Relaxed surfaces of K5As4 (P21/c)

Miller indices refer to the conventional cell with roughly a = 6.8 Å, b = 6.4 Å, c = 14.3 Å, beta = 99.5°. A slab's termination, or an adsorbate's site, needn't be the most stable one. Unless it was free, the lattice is the bulk crystal's, which may come from another functional.

A (11-1) slab (24 As and 30 K atoms), relaxed in PBEsol with the first 24 atoms held:
54
Lattice="9.4283 0 0 2.8654 14.4326 0 0 0 30.4386" pbc="T T F"
K 4.311 10.365 12.401
As 9.828 5.286 12.517
K 7.272 3.213 12.74
K 10.084 12.087 13.078
As 7.528 10.014 13.301
K 3.616 4.934 13.417
K 1.303 1.821 14.003
K 7.441 6.751 14.423
As 4.663 12.876 14.511
As 7.017 12.036 14.687
As 10.02 4.875 14.982
K 5.062 0.867 15.219
K 1.781 8.083 15.219
As 2.969 11.292 15.457
As 5.973 4.131 15.751
As 8.327 3.29 15.928
K 5.549 9.415 16.015
K 11.686 14.345 16.436
K 9.373 11.232 17.021
As 5.462 6.153 17.138
K 2.906 4.079 17.361
K 5.717 12.954 17.699
As 3.161 10.88 17.921
K 8.678 5.801 18.038
K 10.131 10.055 7.525
K 5.142 11.132 8.531
K 5.133 1.374 8.939
As 2.948 9.013 9.432
K 2.339 5.575 9.515
As 9.175 11.966 9.864
As 11.567 11.276 10.214
K 5.763 7.254 10.316
K 9.399 0.117 10.392
As 4.926 4.025 10.581
As 7.445 10.428 10.822
As 0.873 3.265 11.143
As 3.208 2.416 11.388
K 9.947 8.498 11.411
K 6.694 13.504 11.802
K 6.295 2.662 18.637
K 3.043 7.668 19.028
As 9.781 13.75 19.05
As 2.688 12.901 19.296
As 5.544 5.738 19.617
As 8.063 12.142 19.858
K 0.725 1.617 20.046
K 7.227 8.912 20.123
As 1.422 4.891 20.225
As 3.814 4.201 20.575
K 10.65 10.591 20.923
As 10.041 7.153 21.007
K 4.991 0.359 21.5
K 7.847 5.034 21.907
K 2.859 6.111 22.913

A (100) slab (16 As and 20 K atoms), relaxed in PBEsol with the first 10 atoms held:
36
Lattice="6.4161 0 0 0 14.4984 0 0 0 28.2571" pbc="T T F"
As 6.212 4.175 12.494
As 3.412 11.424 12.494
K 2.973 4.079 13.718
K 0.236 11.328 13.718
K 0 1.428 14.539
K 3.208 8.678 14.539
K 6.181 6.028 15.36
K 3.444 13.277 15.36
As 3.004 5.931 16.584
As 0.204 13.18 16.584
K 0.761 0.702 8.083
K 2.447 7.952 8.083
K 6.046 4.979 8.674
K 3.578 12.228 8.674
As 2.977 4.877 9.861
As 0.231 12.126 9.861
K 4.537 2.052 10.702
K 5.087 9.301 10.702
As 1.377 3.186 10.824
As 1.831 10.435 10.824
As 4.589 5.865 11.54
As 5.035 13.114 11.54
K 1.352 6.962 11.7
K 1.856 14.212 11.7
K 4.685 3.299 17.714
K 4.939 10.548 17.714
As 1.406 4.434 17.783
As 1.802 11.683 17.783
As 4.625 7.157 18.06
As 4.999 14.406 18.06
K 1.752 1.061 18.233
K 1.456 8.31 18.233
As 6.232 5.68 19.274
As 3.392 12.929 19.274
K 3.031 5.552 20.34
K 0.177 12.802 20.34

A (10-2) slab (16 As and 20 K atoms), relaxed in PBEsol:
36
Lattice="6.4161 0 0 0 17.84 0 0 0 25.1462" pbc="T T F"
K 4.449 3.06 7.815
K 5.175 11.98 7.815
K 6.137 6.484 8.453
K 3.487 15.404 8.453
As 1.337 3.696 8.78
As 1.871 12.616 8.78
As 2.956 5.584 9.194
As 0.252 14.504 9.194
K 0.357 0.13 9.536
K 2.851 9.05 9.536
As 6.165 3.317 10.643
As 3.459 12.237 10.643
As 4.579 5.19 11.08
As 5.045 14.11 11.08
K 2.979 2.36 11.317
K 0.229 11.28 11.317
K 1.429 5.793 12.038
K 1.779 14.713 12.038
K 4.987 7.857 13.108
K 4.637 16.777 13.108
K 6.187 2.371 13.829
K 3.438 11.291 13.829
As 1.837 8.46 14.066
As 1.371 17.38 14.066
As 2.957 1.414 14.503
As 0.251 10.334 14.503
K 3.565 4.601 15.61
K 6.059 13.521 15.61
As 3.46 8.066 15.952
As 6.164 16.986 15.952
As 4.545 1.034 16.366
As 5.079 9.954 16.366
K 0.279 7.166 16.693
K 2.929 16.086 16.693
K 1.241 1.671 17.331
K 1.967 10.591 17.331

A (001) slab (8 As and 10 K atoms), relaxed in PBEsol with the first 6 atoms held:
18
Lattice="6.4161 0 0 0 6.9084 0 0 0 28.5828" pbc="T T F"
As 3.412 3.977 11.763
K 0.236 5.154 12.11
As 1.824 2.24 12.621
K 5.019 1.949 13.71
K 3.208 5.409 14.873
K 1.397 1.961 16.035
K 5.852 0.395 7.776
K 1.925 3.529 8.845
As 5.036 3.173 10.021
K 3.385 0.264 10.612
As 0.216 1.458 10.87
As 4.588 1.69 17.108
K 6.184 5.7 17.64
As 2.993 6.856 18
As 6.191 2.52 18.838
K 2.902 3.688 19.173
As 1.389 0.816 19.704
K 4.621 0.526 20.735

A (101) slab (16 As and 20 K atoms), relaxed in PBEsol with the first 15 atoms held:
36
Lattice="6.4161 0 0 0 17.3017 0 0 0 28.9697" pbc="T T F"
K 1.397 3.746 12.323
As 4.592 2.687 12.709
K 0.236 8.792 12.694
As 1.384 0.031 13.429
K 3.444 11.228 13.444
K 4.605 16.273 13.814
As 6.212 1.729 14.362
K 3.208 6.673 14.485
As 0.204 11.617 14.608
K 1.811 14.375 15.155
K 2.973 2.119 15.526
As 5.032 13.316 15.541
K 6.181 4.554 16.276
As 1.824 10.659 16.261
K 5.019 9.6 16.646
K 3.557 7.277 7.956
K 2.972 2.59 8.805
As 0.316 7.681 9.046
K 2.015 10.432 9.408
As 5.13 9.38 9.933
K 6.176 0.49 10.66
As 1.911 6.718 10.715
K 5.077 5.609 10.934
As 3.502 8.434 11.612
K 6.17 13.056 11.57
As 3.016 0.979 11.771
As 3.41 12.357 17.186
As 2.976 4.949 17.35
K 0.233 0.188 17.359
K 1.461 7.78 18.053
As 4.594 6.642 18.255
K 0.24 12.76 18.266
As 1.371 3.984 19.025
K 4.508 2.909 19.504
As 6.187 5.69 19.923
K 2.979 6.007 20.977

A (201) slab (32 As and 40 K atoms), relaxed in PBEsol with the first 41 atoms held:
72
Lattice="6.4161 0 0 0 31.167 0 0 0 31.6729" pbc="T T F"
K 4.605 30.792 12.205
K 6.181 18.821 12.496
K 0 14.153 12.692
K 0.236 9.486 12.888
As 6.212 2.238 13.245
K 1.811 28.681 13.179
As 5.032 27.57 13.365
As 1.824 24.827 13.591
As 3.004 18.992 13.712
K 5.019 23.716 13.778
K 3.444 11.744 14.068
K 3.208 7.077 14.264
K 2.973 2.409 14.46
K 1.397 21.605 14.751
As 3.412 26.328 14.817
As 4.592 20.493 14.938
As 1.384 17.75 15.163
As 0.204 11.916 15.284
K 4.605 16.639 15.35
K 6.181 4.668 15.641
K 0 0 15.836
K 0.236 26.499 16.032
K 1.811 14.528 16.323
As 6.212 19.251 16.389
As 5.032 13.417 16.51
As 1.824 10.674 16.735
As 3.004 4.839 16.856
K 5.019 9.562 16.922
K 3.444 28.758 17.213
K 3.208 24.09 17.409
K 2.973 19.423 17.604
K 1.397 7.451 17.895
As 3.412 12.175 17.961
As 4.592 6.34 18.082
As 1.384 3.597 18.307
As 0.204 28.929 18.428
K 4.605 2.486 18.494
K 6.181 21.681 18.785
K 0 17.014 18.981
K 0.236 12.346 19.177
K 1.811 0.375 19.468
K 3.551 8.829 7.927
K 2.895 4.231 8.024
As 0.315 9 9.066
K 6.157 1.748 9.393
K 0.26 28.255 9.522
K 1.984 11.649 9.958
As 5.13 10.51 10.242
As 1.915 7.764 10.546
As 3.012 1.993 10.563
K 5.098 6.667 10.607
K 3.465 25.819 10.957
K 2.955 21.211 11.106
K 1.422 4.586 11.684
As 3.5 9.302 11.736
As 4.599 3.493 11.806
As 1.389 0.748 12.026
As 0.2 26.066 12.125
As 6.209 5.111 19.531
As 5.011 30.439 19.617
As 2.968 21.882 19.929
As 1.802 27.727 19.922
K 4.936 26.614 20.108
K 2.977 5.235 20.615
As 4.58 23.409 21.098
K 1.423 24.539 21.055
As 3.399 29.255 21.116
As 1.359 20.674 21.43
K 4.52 19.528 21.688
K 0.194 29.383 22.189
As 6.176 22.204 22.598
K 2.971 22.339 23.677

A (12-3) slab (32 As and 40 K atoms), relaxed in PBEsol with the first 29 atoms held:
72
Lattice="15.2338 0 0 0.8444 16.0301 0 0 0 26.4288" pbc="T T F"
K 1.191 8.28 11.345
K 13.703 13.558 11.554
As 13.909 10.284 11.718
K 13.544 3.587 11.834
As 10.231 4.139 11.883
K 9.813 14.675 11.927
As 8.55 9.181 11.971
K 5.237 9.733 12.02
As 4.872 3.036 12.136
K 5.922 15.792 12.3
K 2.356 5.04 12.509
As 10.181 1.764 12.678
As 12.426 0.674 12.905
K 1.484 1.239 12.93
K 6.257 5.982 13.214
K 11.031 10.725 13.499
As 15.323 11.29 13.524
As 2.333 10.2 13.751
K 10.159 6.924 13.92
K 7.437 12.202 14.129
As 7.643 8.929 14.293
K 7.278 2.232 14.409
As 3.965 2.784 14.458
As 2.284 7.826 14.545
K 3.547 13.32 14.502
K 14.205 8.377 14.595
As 13.84 1.68 14.711
K 14.891 14.437 14.875
K 11.324 3.685 15.084
K 13.799 3.999 7.936
As 14.954 12.868 8.531
As 13.135 14.413 8.593
K 3.504 4.922 8.7
K 6.665 10.936 8.87
K 5.118 15.16 8.93
K 11.664 11.59 8.966
K 15.976 15.973 9.211
As 14.695 10.55 9.392
As 10.889 4.388 9.506
K 11.206 1.179 9.656
K 8.83 6.829 9.731
As 0.624 5.375 9.876
As 1.073 2.94 10.121
K 13.052 7.251 10.071
K 7.722 2.985 10.238
As 3.428 2.126 10.274
K 1.996 11.912 10.799
As 7.309 13.29 10.929
As 9 11.435 11.023
As 4.948 12.757 11.034
As 3.831 0.421 15.332
As 6.857 15.234 15.392
K 11.348 15.907 15.38
As 9.065 9.907 16.145
K 4.751 9.081 16.181
As 11.414 9.03 16.305
K 14.668 4.781 16.367
K 3.661 5.324 16.522
As 11.805 6.589 16.613
K 1.238 10.83 16.754
As 1.535 7.623 16.912
As 7.708 0.036 17.006
As 12.991 1.421 17.035
K 12.571 12.033 17.216
K 0.816 0.41 17.362
K 8.915 7.132 17.718
K 8.062 13.019 17.674
As 13.546 15.116 17.838
K 5.246 1.602 17.887
As 15.429 13.628 17.89
K 13.883 8.025 18.493
K 10.177 0.861 18.773
